Computed properties of BaPbPCl (Pmm2)

This crystal was derived from SrPbPBr (Pmm2; itself a randomly generated crystal) by replacing Br by Cl, then replacing Sr by Ba.

Structure relaxed by r2SCAN+rVV10 in our DFT code. Also run on that structure: the hybrid HSE06 (VASP) and mBJ (VASP). Relaxed separately: rVV10 (our DFT code).

Computing times, on virtual CPUs of a shared Intel Xeon server
Method | k-points | One run
r2SCAN+rVV10 (our DFT code) | 8×6×5 | 1.9 min on 1 CPU
r2SCAN+rVV10 (VASP) | 8×6×5 | not given
rVV10 (our DFT code) | 8×6×5 | 68 s on 1 CPU
mBJ (VASP) | 8×6×5 | not given
HSE06 (VASP) | 4×4×3 | not given
One run is the wall time to compute the 4-atom cell from scratch, at fixed geometry with those k-points, plus any analysis of its bands, orbitals and charges, which differs between methods.

The cell's proportions changed by 91% as it relaxed. A machine-learned potential finds that this structure, once disturbed, distorts and gains at least 23 meV per atom. Spin-orbit coupling is left out of the properties listed below, though the crystal holds Pb. The formation energy's elemental references include orthorhombic P.

data_BaPbPCl
_symmetry_space_group_name_H-M 'Pmm2'
_symmetry_Int_Tables_number 25
_cell_length_a 4.318
_cell_length_b 6.227
_cell_length_c 4.667
_cell_angle_alpha 90
_cell_angle_beta 90
_cell_angle_gamma 90
loop_
_atom_site_label
_atom_site_fract_x
_atom_site_fract_y
_atom_site_fract_z
P1 0 0.5 0.6585
Cl1 0.5 0 0.0319
Ba1 0 0 0.525
Pb1 0.5 0.5 0.0208

Ba has 4 Cl at 3.16 to 3.20 and 2 P at 3.18 Å.

Property | Method and value
Band gap (eV) | r2SCAN+rVV10 gives 0.00, HSE06 gives 0.15, rVV10 gives 0.00, mBJ gives 0.17
Formation energy (eV/atom) | r2SCAN+rVV10 gives −1.207, rVV10 gives −1.108
Volume per atom (Å³) | r2SCAN+rVV10 gives 31.37, rVV10 gives 32.15
Highest TO phonon at Γ (cm⁻¹) | rVV10 gives 178

It has no band gap in r2SCAN+rVV10.

At 0 K, rVV10 finds no imaginary vibration at the zone centre.